Relaxed structures: Fm-3m TbTe(100) on Fddd RuAl2(111)

7 cells of TbTe(100) on 6 of RuAl2(111), with [01-3] along [10-1]; the film is strained by +2.8% and −1.4% in the plane and +0.0% along its normal. The learned potential PET-MAD placed the film on the substrate, for up to three pairs of terminations. DFT then relaxed up to 6 Å on each side of the interface, with the rest of the substrate held and the rest of the film rigid, and the same atoms of each slab alone.

The interface (144 Al, 72 Ru, 28 Tb and 28 Te atoms), relaxed in r2SCAN+rVV10:
272
Lattice="2.3885 9.6608 0 -12.6745 4.8304 0 0 0 48" pbc="T T F"
Al -6.562 2.941 7.126
Al -1.94 2.941 7.126
Al -9.991 7.772 7.126
Al -5.368 7.772 7.126
Al -0.745 7.772 7.126
Al -8.797 12.602 7.126
Al -8.68 5.03 7.747
Al -4.057 5.03 7.747
Al 0.566 5.03 7.747
Al -7.486 9.86 7.747
Al -2.863 9.86 7.747
Al 1.76 9.86 7.747
Ru -4.286 2.543 8.175
Ru 0.337 2.543 8.175
Ru -7.715 7.374 8.175
Ru -3.092 7.374 8.175
Ru 1.531 7.374 8.175
Ru -6.52 12.204 8.175
Ru -11.191 4.467 9.145
Ru -6.568 4.467 9.145
Ru -1.945 4.467 9.145
Ru -9.997 9.298 9.145
Ru -5.374 9.298 9.145
Ru -0.751 9.298 9.145
Al -1.963 1.862 9.396
Al -10.014 6.693 9.396
Al -5.391 6.693 9.396
Al -0.768 6.693 9.396
Al -8.82 11.523 9.396
Al -4.197 11.523 9.396
Al -8.915 3.951 10.25
Al -4.292 3.951 10.25
Al 0.331 3.951 10.25
Al -7.721 8.782 10.25
Al -3.098 8.782 10.25
Al 1.525 8.782 10.25
Al -12.306 6.208 10.62
Al -7.683 6.208 10.62
Al -3.06 6.208 10.62
Al -11.111 11.038 10.62
Al -6.488 11.038 10.62
Al -1.865 11.038 10.62
Al -6.574 3.358 11.521
Al -1.951 3.358 11.521
Al -10.003 8.188 11.521
Al -5.38 8.188 11.521
Al -0.757 8.188 11.521
Al -8.809 13.019 11.521
Ru -2.001 0.806 11.857
Ru -10.052 5.637 11.857
Ru -5.429 5.637 11.857
Ru -0.806 5.637 11.857
Ru -8.858 10.467 11.857
Ru -4.235 10.467 11.857
Ru -4.315 2.799 12.751
Ru 0.308 2.799 12.751
Ru -7.744 7.629 12.751
Ru -3.12 7.629 12.751
Ru 1.502 7.629 12.751
Ru -6.549 12.46 12.751
Al -12.421 5.08 13.042
Al -7.798 5.08 13.042
Al -3.175 5.08 13.042
Al -11.227 9.91 13.042
Al -6.604 9.91 13.042
Al -1.981 9.91 13.042
Al -2.058 2.241 13.961
Al -10.109 7.071 13.961
Al -5.486 7.071 13.961
Al -0.864 7.071 13.961
Al -8.915 11.902 13.961
Al -4.292 11.902 13.961
Al -10.078 4.5 14.298
Al -5.455 4.5 14.298
Al -0.832 4.5 14.298
Al -8.883 9.331 14.298
Al -4.26 9.331 14.298
Al 0.363 9.331 14.298
Al -4.337 1.661 15.216
Al 0.286 1.661 15.216
Al -7.766 6.492 15.216
Al -3.143 6.492 15.216
Al 1.48 6.492 15.216
Al -6.572 11.322 15.216
Ru -7.82 3.942 15.507
Ru -3.198 3.942 15.507
Ru -11.249 8.773 15.507
Ru -6.626 8.773 15.507
Ru -2.003 8.773 15.507
Ru -10.055 13.603 15.507
Ru -2.08 1.103 16.426
Ru -10.132 5.934 16.426
Ru -5.509 5.934 16.426
Ru -0.886 5.934 16.426
Ru -8.938 10.764 16.426
Ru -4.315 10.764 16.426
Al -5.564 3.384 16.717
Al -0.941 3.385 16.717
Al -8.992 8.215 16.717
Al -4.369 8.215 16.717
Al 0.254 8.215 16.717
Al -7.798 13.045 16.717
Al -12.498 5.376 17.635
Al -7.875 5.376 17.635
Al -3.252 5.376 17.635
Al -11.304 10.206 17.635
Al -6.681 10.206 17.635
Al -2.058 10.206 17.635
Al -3.22 2.805 17.972
Al -11.272 7.635 17.972
Al -6.649 7.636 17.972
Al -2.026 7.636 17.972
Al -10.078 12.466 17.972
Al -5.455 12.466 17.972
Al -10.155 4.796 18.891
Al -5.532 4.796 18.891
Al -0.909 4.796 18.891
Al -8.96 9.627 18.891
Al -4.337 9.627 18.891
Al 0.286 9.627 18.891
Ru -5.586 2.247 19.182
Ru -0.963 2.247 19.182
Ru -9.015 7.077 19.182
Ru -4.392 7.077 19.182
Ru 0.231 7.078 19.182
Ru -7.82 11.908 19.182
Ru -7.897 4.238 20.101
Ru -3.275 4.239 20.101
Ru -11.326 9.069 20.101
Ru -6.703 9.069 20.101
Ru -2.08 9.069 20.101
Ru -10.132 13.899 20.101
Al -3.329 1.689 20.392
Al -11.381 6.519 20.392
Al -6.758 6.519 20.392
Al -2.135 6.519 20.392
Al -10.186 11.35 20.392
Al -5.564 11.35 20.392
Al -5.641 3.68 21.31
Al -1.018 3.68 21.31
Al -9.069 8.511 21.31
Al -4.446 8.511 21.31
Al 0.177 8.511 21.31
Al -7.875 13.341 21.31
Al -0.986 1.11 21.647
Al -9.037 5.94 21.647
Al -4.414 5.94 21.647
Al 0.209 5.94 21.647
Al -7.843 10.771 21.647
Al -3.22 10.771 21.647
Al -7.92 3.101 22.566
Al -3.297 3.101 22.566
Al -11.349 7.931 22.566
Al -6.726 7.931 22.566
Al -2.103 7.931 22.566
Al -10.155 12.762 22.566
Ru -11.403 5.382 22.857
Ru -6.78 5.382 22.857
Ru -2.157 5.382 22.857
Ru -10.209 10.212 22.857
Ru -5.586 10.213 22.857
Ru -0.963 10.213 22.857
Ru -5.648 2.532 23.748
Ru -9.084 7.378 23.745
Ru -7.903 12.21 23.746
Ru -1.028 2.537 23.762
Ru -4.457 7.381 23.776
Ru 0.145 7.388 23.783
Al -9.136 4.844 24.07
Al 0.09 4.842 24.077
Al -4.504 4.851 24.105
Al -3.321 9.637 24.058
Al -7.938 9.659 24.055
Al 1.283 9.656 24.087
Al -3.358 1.972 24.957
Al -11.408 6.823 24.982
Al -6.817 6.798 24.992
Al -2.252 6.811 25.004
Al -5.644 11.623 24.968
Al -10.293 11.686 24.976
Al -6.786 4.218 25.283
Al -2.165 4.225 25.34
Al -10.234 9.096 25.256
Al -5.591 9.055 25.341
Al -9.027 13.928 25.309
Al -0.985 9.06 25.393
Al -3.279 11.093 26.143
Al -1.019 1.46 26.231
Al -7.938 11.117 26.184
Al -9.08 6.277 26.272
Al 0.093 6.296 26.265
Ru -4.487 3.649 26.413
Ru -9.143 3.703 26.404
Ru 0.115 3.72 26.431
Al -4.507 6.273 26.387
Ru -8.008 8.576 26.413
Ru -3.322 8.533 26.565
Ru 1.283 8.556 26.584
Ru -6.779 5.587 27.395
Ru -5.685 10.472 27.424
Ru -10.285 10.577 27.383
Ru -11.334 5.704 27.524
Ru -2.257 5.669 27.519
Ru -0.983 10.514 27.623
Al -6.991 3.09 27.718
Al -10.368 8.067 27.714
Al -9.059 12.888 27.715
Al -2.323 3.164 27.833
Al -6.076 8.006 27.802
Al -1.104 8.011 27.851
Al -9.003 4.888 28.511
Al 0.035 4.986 28.518
Al -8.107 9.974 28.523
Al -3.42 10.162 28.47
Al -0.938 0.442 28.581
Al -4.723 4.659 28.553
Tb -3.645 7.238 29.543
Tb -10.872 11.762 29.863
Tb -10.624 6.206 30.465
Tb -1.229 10.693 30.492
Tb -7.299 3.845 30.826
Te -4.099 4.104 31.321
Tb -1.008 4.553 31.272
Te -7.354 6.841 31.343
Te -4.284 10.275 31.322
Te -7.996 12.867 31.349
Te -1.024 7.644 31.364
Tb -7.344 9.861 31.407
Te -0.797 1.417 31.455
Te -10.523 9.213 31.5
Te -7.093 3.688 34.366
Tb -4.04 4.075 34.375
Tb -7.286 6.778 34.357
Tb -1.18 7.542 34.402
Tb -10.585 9.583 34.41
Tb -4.431 10.248 34.381
Tb -7.762 13.016 34.372
Tb -0.734 1.292 34.459
Te -0.976 4.426 34.497
Te -10.354 6.455 34.519
Te -4.234 7.164 34.517
Te 1.87 7.852 34.546
Te -1.392 10.641 34.499
Te -7.506 9.909 34.561
Te -0.738 1.305 37.41
Te -4.018 4.066 37.41
Te -7.298 6.826 37.41
Te -1.183 7.516 37.41
Te -10.578 9.586 37.41
Te -4.464 10.276 37.41
Te -7.744 13.036 37.41
Tb -7.076 3.718 37.812
Tb -0.961 4.408 37.812
Tb -10.356 6.479 37.812
Tb -4.242 7.169 37.812
Tb 1.873 7.859 37.812
Tb -7.522 9.929 37.812
Tb -1.407 10.619 37.812
Tb -0.748 1.301 40.334
Tb -4.028 4.061 40.334
Tb -7.308 6.822 40.334
Tb -1.194 7.512 40.334
Tb -10.588 9.582 40.334
Tb -4.474 10.272 40.334
Tb -7.754 13.032 40.334
Te -7.085 3.716 40.926
Te -0.971 4.406 40.926
Te -10.365 6.476 40.926
Te -4.251 7.166 40.926
Te 1.863 7.856 40.926
Te -7.531 9.926 40.926
Te -1.417 10.616 40.926

The strained slab of Fm-3m TbTe(100) alone (28 Tb and 28 Te atoms), relaxed in r2SCAN+rVV10:
56
Lattice="2.3885 9.6608 0 -12.6745 4.8304 0 0 0 23.04" pbc="T T F"
Te -0.683 1.272 6.537
Te -3.962 4.034 6.537
Te -7.243 6.792 6.538
Te -1.128 7.483 6.539
Te -10.524 9.554 6.538
Te -4.41 10.243 6.538
Te -7.688 13.003 6.54
Tb -7.018 3.687 7.21
Tb -0.906 4.376 7.21
Tb -10.3 6.449 7.21
Tb -4.186 7.139 7.21
Tb 1.93 7.829 7.21
Tb -7.467 9.895 7.21
Tb -1.352 10.59 7.211
Tb -0.679 1.277 9.641
Tb -3.96 4.032 9.64
Tb -7.24 6.799 9.641
Tb -1.126 7.487 9.642
Tb -10.518 9.553 9.642
Tb -4.403 10.246 9.642
Tb -7.686 13.007 9.643
Te -7.017 3.691 10.196
Te -0.902 4.382 10.197
Te -10.296 6.45 10.197
Te -4.183 7.138 10.197
Te 1.932 7.83 10.196
Te -7.46 9.903 10.197
Te -1.346 10.591 10.198
Te -0.678 1.278 12.938
Te -3.958 4.038 12.938
Te -7.238 6.798 12.938
Te -1.124 7.488 12.938
Te -10.518 9.558 12.938
Te -4.404 10.248 12.938
Te -7.684 13.009 12.938
Tb -7.016 3.691 13.339
Tb -0.902 4.381 13.339
Tb -10.296 6.451 13.339
Tb -4.182 7.141 13.339
Tb 1.932 7.831 13.339
Tb -7.462 9.901 13.339
Tb -1.348 10.591 13.339
Tb -0.689 1.274 15.861
Tb -3.969 4.034 15.861
Tb -7.249 6.794 15.861
Tb -1.135 7.484 15.861
Tb -10.529 9.554 15.861
Tb -4.415 10.244 15.861
Tb -7.695 13.005 15.861
Te -7.026 3.688 16.453
Te -0.911 4.378 16.453
Te -10.306 6.448 16.453
Te -4.192 7.138 16.453
Te 1.923 7.828 16.453
Te -7.472 9.899 16.453
Te -1.357 10.589 16.453
